Relaxed crystal structures

BiSi2Se6 (P63/mcm), relaxed in r2SCAN+rVV10:
{"group": "P6_3/mcm", "cell": {"a": 6.327, "c": 13.721}, "sites": [["Bi", "2b", 0, 0, 0], ["Si", "4d", "1/3", "2/3", 0], ["Se", "12k", 0.3768, 0, 0.109]]}

BiSi2Se6 (P-1), relaxed in r2SCAN+rVV10:
{"group": "P-1", "cell": {"a": 6.854, "b": 6.939, "c": 11.981, "alpha": 100.63, "beta": 83.33, "gamma": 82.76}, "sites": [["Bi", "2i", 0.7067, 0.2132, 0.009], ["Si", "2i", 0.1821, 0.3088, 0.1265], ["Si", "2i", -0.0388, 0.3352, 0.4144], ["Se", "2i", 0.3741, 0.056, 0.1754], ["Se", "2i", 0.3686, 0.5541, 0.1558], ["Se", "2i", 0.1216, 0.2182, 0.9433], ["Se", "2i", 0.8761, 0.394, 0.2431], ["Se", "2i", -0.0624, 0.0111, 0.4114], ["Se", "2i", 0.2558, 0.4342, 0.4511]]}

SiSe2 (P21/c), relaxed in r2SCAN+rVV10:
{"group": "P2_1/c", "cell": {"a": 6.452, "b": 8.231, "c": 6.161, "beta": 102.82}, "sites": [["Si", "4e", 0.1232, 0.1351, 0.1182], ["Se", "4e", 0.2567, 0.1354, 0.4943], ["Se", "4e", 0.236, 0.8907, 1.009]]}

BiSi2Se6 (P-1), relaxed in r2SCAN+rVV10:
{"group": "P-1", "cell": {"a": 6.839, "b": 6.817, "c": 21.853, "alpha": 89.02, "beta": 88.52, "gamma": 87.88}, "sites": [["Bi", "2i", 0.717, 0.2141, -0.0001], ["Bi", "2i", 0.7144, 0.7207, 0.4956], ["Si", "2i", 0.2063, 0.2676, 0.0718], ["Si", "2i", 0.2211, 0.7714, 0.4317], ["Si", "2i", -0.0152, 0.1987, 0.223], ["Si", "2i", -0.0146, 0.6633, 0.2825], ["Se", "2i", 0.3721, 0.991, 0.1018], ["Se", "2i", 0.4254, 0.5009, 0.0826], ["Se", "2i", 0.1188, 0.2447, 0.9721], ["Se", "2i", 0.9245, 0.3427, 0.1295], ["Se", "2i", 0.4028, 0.5033, 0.4046], ["Se", "2i", 0.4331, 0.0126, 0.4166], ["Se", "2i", 0.1108, 0.7417, 0.5304], ["Se", "2i", 0.9548, 0.845, 0.3699], ["Se", "2i", 0.8644, 0.8912, 0.2112], ["Se", "2i", 0.7961, 0.3929, 0.2894], ["Se", "2i", 0.2999, 0.2283, 0.2538], ["Se", "2i", 0.284, 0.5735, 0.2402]]}

BiSi2Se6 (P21), relaxed in r2SCAN+rVV10:
{"group": "P2_1", "cell": {"a": 7.404, "b": 8.012, "c": 34.805, "beta": 90.6}, "sites": [["Bi", "2a", 0.6746, 0.474, 0.444], ["Bi", "2a", 0.6751, 0.9749, 0.4444], ["Bi", "2a", 0.1735, 0.2237, 0.445], ["Bi", "2a", 0.1731, 0.7234, 0.4437], ["Si", "2a", 0.2447, 0.3253, 0.0391], ["Si", "2a", 0.9783, 0.5937, 0.0364], ["Si", "2a", 0.4614, 0.0991, 0.1157], ["Si", "2a", 0.2003, 0.8244, 0.1125], ["Si", "2a", 0.6867, 0.3304, 0.1953], ["Si", "2a", 0.4191, 0.6081, 0.1898], ["Si", "2a", 0.8877, 0.0652, 0.2704], ["Si", "2a", 0.5654, 0.8526, 0.2686], ["Se", "2a", 0.2526, 0.5755, 0.0076], ["Se", "2a", 0.9703, 0.3438, 0.0679], ["Se", "2a", 0.4946, 0.3297, 0.0781], ["Se", "2a", 0.952, 0.8273, 0.0732], ["Se", "2a", 0.2723, 0.0911, 0.0024], ["Se", "2a", 0.4786, 0.8458, 0.0855], ["Se", "2a", 0.1802, 0.0807, 0.1414], ["Se", "2a", 0.7021, 0.0972, 0.1575], ["Se", "2a", 0.1753, 0.5888, 0.149], ["Se", "2a", 0.6966, 0.5767, 0.1619], ["Se", "2a", 0.423, 0.3741, 0.2275], ["Se", "2a", 0.9482, 0.2921, 0.2317], ["Se", "2a", 0.3555, 0.8532, 0.2204], ["Se", "2a", 0.8477, 0.8027, 0.2456], ["Se", "2a", 0.6083, 0.1104, 0.2956], ["Se", "2a", 0.122, 0.0501, 0.3146], ["Se", "2a", 0.4725, 0.692, 0.3196], ["Se", "2a", 0.1641, 0.7497, 0.3133], ["Se", "2a", 0.3402, 0.4704, 0.3999], ["Se", "2a", 0.3486, 0.9762, 0.4007], ["Se", "2a", 0.8438, 0.2255, 0.3994], ["Se", "2a", 0.8426, 0.726, 0.399], ["Se", "2a", -0.0025, 0.4741, 0.4994], ["Se", "2a", 0.5011, 0.2259, 0.5001]]}

BiSi2Se6 (P21/c), relaxed in r2SCAN+rVV10:
{"group": "P2_1/c", "cell": {"a": 7.757, "b": 8.499, "c": 32.581, "beta": 73.97}, "sites": [["Bi", "4e", 0.8786, 0.1223, 0.9636], ["Bi", "4e", 0.8815, 0.6251, 0.9631], ["Si", "4e", 0.6951, 0.0945, 0.7857], ["Si", "4e", 0.4528, 0.3619, 0.7937], ["Si", "4e", 0.8625, 0.8652, 0.8606], ["Si", "4e", 0.6253, 0.5931, 0.8668], ["Se", "4e", 0.7424, 0.3366, 0.7532], ["Se", "4e", 0.4057, 0.1217, 0.8265], ["Se", "4e", 0.9106, 0.0901, 0.8212], ["Se", "4e", 0.3869, 0.5726, 0.8389], ["Se", "4e", 0.7525, 0.8735, 0.7446], ["Se", "4e", 0.8994, 0.6388, 0.8209], ["Se", "4e", 0.5738, 0.8292, 0.9028], ["Se", "4e", 0.0593, 0.8812, 0.8998], ["Se", "4e", 0.6417, 0.3741, 0.9074], ["Se", "4e", -0.043, 0.3711, 0.899], ["Se", "4e", 0.7879, 0.8653, 0.0305], ["Se", "4e", 0.7841, 0.3816, 0.0277]]}

BiSi2Se6 (P21), relaxed in r2SCAN+rVV10:
{"group": "P2_1", "cell": {"a": 7.78, "b": 8.428, "c": 31.054, "beta": 86.56}, "sites": [["Bi", "2a", 0.0115, 0.1185, 0.3761], ["Bi", "2a", 0.0103, 0.6223, 0.3746], ["Bi", "2a", 0.3504, 0.872, 0.4426], ["Bi", "2a", 0.3376, 0.3716, 0.4438], ["Si", "2a", 0.903, 0.8626, 0.2699], ["Si", "2a", 0.668, 0.5908, 0.2748], ["Si", "2a", 0.6729, 0.0953, 0.1945], ["Si", "2a", 0.432, 0.3608, 0.2], ["Si", "2a", 0.2145, 0.5937, 0.1196], ["Si", "2a", 0.4498, 0.8657, 0.1159], ["Si", "2a", 0.2289, 0.0967, 0.0378], ["Si", "2a", 0.9912, 0.3658, 0.0406], ["Se", "2a", 0.007, 0.8741, 0.4428], ["Se", "2a", -0.0099, 0.3722, 0.4404], ["Se", "2a", 0.3548, 0.1351, 0.377], ["Se", "2a", 0.3554, 0.611, 0.3783], ["Se", "2a", 0.3508, 0.1122, 0.5118], ["Se", "2a", 0.35, 0.6339, 0.5114], ["Se", "2a", 0.1329, 0.874, 0.3103], ["Se", "2a", 0.0271, 0.3759, 0.31], ["Se", "2a", 0.7204, 0.3721, 0.3169], ["Se", "2a", 0.6507, 0.8288, 0.3114], ["Se", "2a", 0.9022, 0.6359, 0.2292], ["Se", "2a", 0.9189, 0.0913, 0.2309], ["Se", "2a", 0.4058, 0.5731, 0.2458], ["Se", "2a", 0.4173, 0.1201, 0.2341], ["Se", "2a", 0.689, 0.338, 0.161], ["Se", "2a", 0.6913, 0.871, 0.1536], ["Se", "2a", 0.193, 0.8336, 0.1543], ["Se", "2a", 0.4721, 0.6252, 0.0814], ["Se", "2a", 0.1929, 0.3691, 0.1605], ["Se", "2a", 0.972, 0.59, 0.0814], ["Se", "2a", 0.4696, 0.0926, 0.0762], ["Se", "2a", 0.2503, 0.3361, 0.0029], ["Se", "2a", 0.9694, 0.126, 0.0753], ["Se", "2a", 0.25, 0.8703, 0.9979]]}

BiSi2Se6 (C2), relaxed in r2SCAN+rVV10:
{"group": "C2", "cell": {"a": 15.596, "b": 8.445, "c": 31.389, "beta": 87.66}, "sites": [["Bi", "4c", 0.75, 0.1142, 0.3782], ["Bi", "4c", 0.752, 0.6185, 0.3755], ["Bi", "4c", 0.9209, 0.8682, 0.4438], ["Bi", "4c", 0.9195, 0.3682, 0.4435], ["Si", "4c", 0.6986, 0.8607, 0.2706], ["Si", "4c", 0.5844, 0.5898, 0.2718], ["Si", "4c", 0.5843, 0.0931, 0.1956], ["Si", "4c", 0.4667, 0.362, 0.1971], ["Si", "4c", 0.3565, 0.5921, 0.1179], ["Si", "4c", 0.4722, 0.8654, 0.1174], ["Si", "4c", 0.3632, 0.0942, 0.0392], ["Si", "4c", 0.246, 0.3651, 0.0391], ["Se", "4c", 0.749, 0.8704, 0.4433], ["Se", "4c", 0.7468, 0.3671, 0.4414], ["Se", "4c", 0.9215, 0.1256, 0.3785], ["Se", "4c", 0.9247, 0.6121, 0.3793], ["Se", "4c", 0.9257, 0.1141, 0.5115], ["Se", "4c", 0.9252, 0.624, 0.5109], ["Se", "4c", 0.8102, 0.8676, 0.3135], ["Se", "4c", 0.759, 0.3726, 0.3121], ["Se", "4c", 0.6062, 0.3735, 0.3151], ["Se", "4c", 0.5709, 0.8256, 0.3083], ["Se", "4c", 0.7035, 0.6358, 0.2295], ["Se", "4c", 0.7053, 0.0934, 0.2339], ["Se", "4c", 0.457, 0.5827, 0.2388], ["Se", "4c", 0.4564, 0.1258, 0.2327], ["Se", "4c", 0.5956, 0.3321, 0.1609], ["Se", "4c", 0.5908, 0.8647, 0.1572], ["Se", "4c", 0.3433, 0.8289, 0.1533], ["Se", "4c", 0.4859, 0.6274, 0.0824], ["Se", "4c", 0.3486, 0.3632, 0.1563], ["Se", "4c", 0.2375, 0.5926, 0.0778], ["Se", "4c", 0.4815, 0.0941, 0.0795], ["Se", "4c", 0.3761, 0.3317, 0.0041], ["Se", "4c", 0.233, 0.1274, 0.0741], ["Se", "4c", 0.3726, 0.8655, 1.0011]]}

Si4Se9 (P21), relaxed in r2SCAN+rVV10:
{"group": "P2_1", "cell": {"a": 7.546, "b": 7.631, "c": 25.256, "beta": 92.64}, "sites": [["Si", "2a", 0.2504, 0.3273, 0.0549], ["Si", "2a", 0.9789, 0.5989, 0.0519], ["Si", "2a", 0.4753, 0.1017, 0.1624], ["Si", "2a", 0.2082, 0.8253, 0.159], ["Si", "2a", 0.7068, 0.3282, 0.2739], ["Si", "2a", 0.4364, 0.612, 0.2673], ["Si", "2a", 0.9125, 0.0632, 0.3817], ["Si", "2a", 0.5888, 0.8481, 0.3807], ["Se", "2a", 0.2417, 0.5878, 0.0106], ["Se", "2a", 0.9875, 0.3386, 0.0961], ["Se", "2a", 0.5038, 0.3385, 0.1083], ["Se", "2a", 0.9557, 0.8371, 0.1056], ["Se", "2a", 0.2744, 0.0883, 0.0014], ["Se", "2a", 0.4737, 0.8388, 0.1193], ["Se", "2a", 0.2076, 0.0912, 0.2007], ["Se", "2a", 0.7208, 0.0904, 0.2191], ["Se", "2a", 0.1886, 0.5843, 0.212], ["Se", "2a", 0.7038, 0.5867, 0.228], ["Se", "2a", 0.4534, 0.3668, 0.3191], ["Se", "2a", 0.9701, 0.2878, 0.3241], ["Se", "2a", 0.3787, 0.8626, 0.3131], ["Se", "2a", 0.8642, 0.782, 0.3524], ["Se", "2a", 0.6451, 0.1191, 0.4165], ["Se", "2a", 0.1529, 0.0583, 0.4416], ["Se", "2a", 0.4978, 0.6877, 0.452], ["Se", "2a", 0.1942, 0.7434, 0.4412]]}

BiSi2Se6 (P-1), relaxed in r2SCAN+rVV10:
{"group": "P-1", "cell": {"a": 6.85, "b": 7.373, "c": 10.845, "alpha": 71.79, "beta": 89.32, "gamma": 81.32}, "sites": [["Bi", "2i", 0.2146, 0.1208, 0.3812], ["Si", "2i", 0.1658, 0.8758, 0.9616], ["Si", "2i", 0.3166, 0.7352, 0.6886], ["Se", "2i", 0.0026, 0.8265, 0.1523], ["Se", "2i", 0.1254, 0.69, 0.5353], ["Se", "2i", 0.1314, 0.6401, 0.8731], ["Se", "2i", 0.3473, 0.0578, 0.6345], ["Se", "2i", 0.3856, 0.4493, 0.2891], ["Se", "2i", 0.4993, 0.1497, 0.02]]}

BiSi2Se6 (P-1), relaxed in r2SCAN:
{"group": "P-1", "cell": {"a": 6.895, "b": 7.647, "c": 11.196, "alpha": 71.45, "beta": 88.52, "gamma": 81.13}, "sites": [["Bi", "2i", 0.2187, 0.1158, 0.3856], ["Si", "2i", 0.1642, 0.8854, 0.958], ["Si", "2i", 0.3118, 0.7471, 0.6887], ["Se", "2i", 0.0033, 0.8244, 0.145], ["Se", "2i", 0.1251, 0.696, 0.5432], ["Se", "2i", 0.1281, 0.6615, 0.8698], ["Se", "2i", 0.3415, 0.0591, 0.6306], ["Se", "2i", 0.3905, 0.4302, 0.2887], ["Se", "2i", 0.5031, 0.1383, 0.027]]}
